Relaxed crystal structures

Li3GaSiO5 (Pna21), relaxed in r2SCAN:
{"group": "Pna2_1", "cell": {"a": 5.377, "b": 15.545, "c": 4.846}, "sites": [["Li", "4a", 0.1646, 0.0053, 0], ["Li", "4a", 0.1671, 0.593, 0.0031], ["Li", "4a", 0.1774, 0.1952, 0.003], ["Ga", "4a", 0.1686, 0.8009, 0.0045], ["Si", "4a", 0.1663, 0.4024, 0.9995], ["O", "4a", 0.1191, 0.6015, 0.4015], ["O", "4a", 0.1594, 0.2035, 0.4073], ["O", "4a", 0.1819, 0.395, 0.3425], ["O", "4a", 0.1838, 0.9859, 0.3992], ["O", "4a", 0.1868, 0.8132, 0.3873]]}

LiAlSi2O6 (P21), relaxed in r2SCAN:
{"group": "P2_1", "cell": {"a": 7.55, "b": 7.63, "c": 9.013, "beta": 89.34}, "sites": [["Li", "2a", 0.8111, 0.195, 0.118], ["Li", "2a", 0.5305, 0.9538, 0.6268], ["Al", "2a", 0.1692, 0.4265, 0.6125], ["Al", "2a", 0.3243, 0.5702, 0.1299], ["Si", "2a", 0.0926, 0.125, 0.8629], ["Si", "2a", 0.4098, 0.8729, 0.3639], ["Si", "2a", 0.877, 0.3405, 0.3756], ["Si", "2a", 0.6171, 0.6659, 0.8821], ["O", "2a", 0.2211, 0.1494, 0.0037], ["O", "2a", 0.2937, 0.8917, 0.5186], ["O", "2a", 0.8449, 0.4393, 0.2151], ["O", "2a", 0.6488, 0.5231, 0.7513], ["O", "2a", 0.8926, 0.1048, 0.9269], ["O", "2a", 0.6049, 0.9049, 0.4281], ["O", "2a", 0.8622, 0.1399, 0.3221], ["O", "2a", 0.6171, 0.8601, 0.8108], ["O", "2a", 0.1078, 0.2823, 0.7494], ["O", "2a", 0.3892, 0.6817, 0.2904], ["O", "2a", 0.0579, 0.3976, 0.4478], ["O", "2a", 0.4282, 0.6323, 0.9637]]}

LiTaSiO5 (Cc), relaxed in r2SCAN:
{"group": "Cc", "cell": {"a": 7.084, "b": 8.183, "c": 7.355, "beta": 116.04}, "sites": [["Li", "4a", 0.312, 0.2993, 0.577], ["Ta", "4a", 0.4279, -0.0009, 0.4329], ["Si", "4a", -0.0661, 0.1566, 0.6907], ["O", "4a", 0.4295, 0.082, 0.6873], ["O", "4a", 0.7421, 0.0371, 0.5517], ["O", "4a", 0.1304, 0.9583, 0.3293], ["O", "4a", 0.3739, 0.2299, 0.3406], ["O", "4a", 0.5048, 0.7772, 0.5547]]}

LiTaSiO5 (Cc), relaxed in r2SCAN:
{"group": "Cc", "cell": {"a": 7.455, "b": 7.888, "c": 7.464, "beta": 119.56}, "sites": [["Li", "4a", 0, 0.3168, 0.31], ["Ta", "4a", -0.0006, 0.0094, 0.0099], ["Si", "4a", 0.0002, 0.6395, 0.2451], ["O", "4a", -0.0012, 0.0779, 0.2535], ["O", "4a", 0.0104, 0.2429, 0.5717], ["O", "4a", 0.9908, 0.7622, 0.4153], ["O", "4a", 0.1938, 0.4906, 0.8557], ["O", "4a", 0.8064, 0.5087, 0.1517]]}

LiSbSiO5 (Cc), relaxed in r2SCAN:
{"group": "Cc", "cell": {"a": 7.287, "b": 8.005, "c": 7.268, "beta": 119.04}, "sites": [["Li", "4a", 0, 0.3199, 0.31], ["Sb", "4a", -0.004, 0.0013, 0.0256], ["Si", "4a", -0.0048, 0.6467, 0.2732], ["O", "4a", -0.0043, 0.0852, 0.2755], ["O", "4a", 0.0135, 0.2411, 0.5958], ["O", "4a", 0.9755, 0.7632, 0.4444], ["O", "4a", 0.1875, 0.487, 0.8833], ["O", "4a", 0.8051, 0.5102, 0.1711]]}

LiBiSiO5 (Cc), relaxed in r2SCAN:
{"group": "Cc", "cell": {"a": 7.555, "b": 8.208, "c": 7.542, "beta": 119.37}, "sites": [["Li", "4a", 0, 0.3269, 0.315], ["Bi", "4a", -0.0068, 0.0018, 0.0081], ["Si", "4a", -0.0086, 0.6443, 0.2521], ["O", "4a", -0.008, 0.1001, 0.2573], ["O", "4a", 0.0087, 0.2515, 0.577], ["O", "4a", 0.9677, 0.7597, 0.4125], ["O", "4a", 0.1775, 0.4864, 0.8653], ["O", "4a", 0.8101, 0.5071, 0.1574]]}

LiUSiO5 (Cc), relaxed in r2SCAN:
{"group": "Cc", "cell": {"a": 7.913, "b": 8.204, "c": 7.875, "beta": 119.82}, "sites": [["Li", "4a", 0.005, 0.3288, 0.328], ["U", "4a", 0.0018, 0.0014, 0.0105], ["Si", "4a", 0.0013, 0.6348, 0.2462], ["O", "4a", 0.001, 0.0966, 0.2614], ["O", "4a", 0.0076, 0.263, 0.5721], ["O", "4a", 0.9951, 0.7631, 0.4002], ["O", "4a", 0.1862, 0.4892, 0.8577], ["O", "4a", 0.8182, 0.5081, 0.166]]}

LiUSiO5 (Cc), relaxed in HSE06:
{"group": "Cc", "cell": {"a": 7.898, "b": 8.185, "c": 7.861, "beta": 119.75}, "sites": [["Li", "4a", 0.005, 0.3289, 0.327], ["U", "4a", 0.002, 0.0021, 0.0088], ["Si", "4a", 0.0017, 0.6353, 0.2452], ["O", "4a", 0.0014, 0.0946, 0.2601], ["O", "4a", 0.0086, 0.2608, 0.5721], ["O", "4a", 0.9952, 0.7639, 0.3992], ["O", "4a", 0.187, 0.4885, 0.8567], ["O", "4a", 0.8178, 0.5093, 0.1643]]}

LiNpSiO5 (Cc), relaxed in r2SCAN:
{"group": "Cc", "cell": {"a": 7.964, "b": 8.168, "c": 7.844, "beta": 120.39}, "sites": [["Li", "4a", 0.004, 0.3283, 0.321], ["Np", "4a", 0.0014, 0.0021, 0.0044], ["Si", "4a", 0.0012, 0.6347, 0.2416], ["O", "4a", 0.0009, 0.0932, 0.2552], ["O", "4a", 0.0052, 0.2605, 0.5663], ["O", "4a", 0.9979, 0.7619, 0.3997], ["O", "4a", 0.1854, 0.4904, 0.8524], ["O", "4a", 0.8185, 0.5079, 0.1588]]}

LiGaSi2O6 (C2), relaxed in r2SCAN:
{"group": "C2", "cell": {"a": 9.174, "b": 5.249, "c": 5.447, "beta": 90.03}, "sites": [["Li", "2a", 0, 0.978, 0], ["Ga", "2a", 0, 0.4771, 0], ["Si", "4c", 0.2472, 0.7532, 0.6649], ["O", "4c", 0.1101, 0.2406, 0.1607], ["O", "4c", 0.0996, 0.7132, 0.8214], ["O", "4c", 0.2616, 0.5352, 0.456]]}

LiYSiO4 (Pna21), relaxed in r2SCAN:
{"group": "Pna2_1", "cell": {"a": 10.787, "b": 4.906, "c": 6.33}, "sites": [["Li", "4a", 1.0041, 0.9847, 0.055], ["Y", "4a", 0.2784, 0.9651, 0.297], ["Si", "4a", 0.0854, 0.4046, 0.2945], ["O", "4a", 0.0944, 0.7314, 0.2902], ["O", "4a", 0.4472, 0.2244, 0.296], ["O", "4a", 0.1595, 0.2609, 0.094], ["O", "4a", 0.1592, 0.2659, 0.4975]]}

LiSi2BO6 (P21), relaxed in r2SCAN:
{"group": "P2_1", "cell": {"a": 7.059, "b": 7.188, "c": 8.894, "beta": 89.47}, "sites": [["Li", "2a", 0.8274, 0.195, 0.1176], ["Li", "2a", 0.6424, 0.9561, 0.6274], ["B", "2a", 0.172, 0.4375, 0.6092], ["B", "2a", 0.3343, 0.6027, 0.1251], ["Si", "2a", 0.0771, 0.1437, 0.8343], ["Si", "2a", 0.4128, 0.8955, 0.345], ["Si", "2a", 0.8957, 0.3352, 0.3942], ["Si", "2a", 0.6238, 0.7011, 0.9045], ["O", "2a", 0.2051, 0.1755, -0.0193], ["O", "2a", 0.2745, 0.8882, 0.4918], ["O", "2a", 0.8635, 0.4389, 0.2315], ["O", "2a", 0.6527, 0.565, 0.7614], ["O", "2a", 0.8663, 0.137, 0.9043], ["O", "2a", 0.6197, 0.9316, 0.4144], ["O", "2a", 0.882, 0.1228, 0.3346], ["O", "2a", 0.6295, 0.9077, 0.836], ["O", "2a", 0.1018, 0.2999, 0.711], ["O", "2a", 0.4037, 0.6993, 0.2587], ["O", "2a", 0.0976, 0.4067, 0.4554], ["O", "2a", 0.4216, 0.6586, 0.982]]}

LiUSiO5 (P21/c), relaxed in r2SCAN:
{"group": "P2_1/c", "cell": {"a": 7.898, "b": 8.199, "c": 7.882, "beta": 119.65}, "sites": [["Li", "4e", 0.7465, 0.0786, 0.3146], ["U", "4e", 0.7508, 0.7525, 0.0013], ["Si", "4e", 0.7485, 0.3848, 0.2346], ["O", "4e", 0.7524, 0.8462, 0.2534], ["O", "4e", 0.754, 0.0121, 0.5607], ["O", "4e", 0.7397, 0.5122, 0.388], ["O", "4e", 0.9331, 0.2396, 0.8451], ["O", "4e", 0.5651, 0.2582, 0.1524]]}

LiUSiO5 (Pnma), relaxed in r2SCAN:
{"group": "Pnma", "cell": {"a": 7.886, "b": 6.87, "c": 8.169}, "sites": [["Li", "4c", 0.4441, 0.25, 0.9217], ["U", "4c", 0.1272, 0.25, 0.2453], ["Si", "4c", 0.3612, 0.25, 0.6165], ["O", "4c", 0.3788, 0.25, 0.1536], ["O", "4c", 0.6859, 0.25, 0.9887], ["O", "4c", 0.5212, 0.25, 0.4909], ["O", "8d", 0.3742, 0.0661, 0.7429]]}

LiUSiO5 (Aem2), relaxed in r2SCAN:
{"group": "Aem2", "cell": {"a": 4.231, "b": 9.438, "c": 10.419}, "sites": [["Li", "4c", 0.4643, 0.25, 0], ["U", "4c", 0.1819, 0.25, 0.2633], ["Si", "4a", 0, 0, 0.0126], ["O", "4c", 0.311, 0.25, 0.7734], ["O", "8d", 0.2145, 0.1031, 0.1031], ["O", "8d", 0.2159, 0.1021, 0.4216]]}
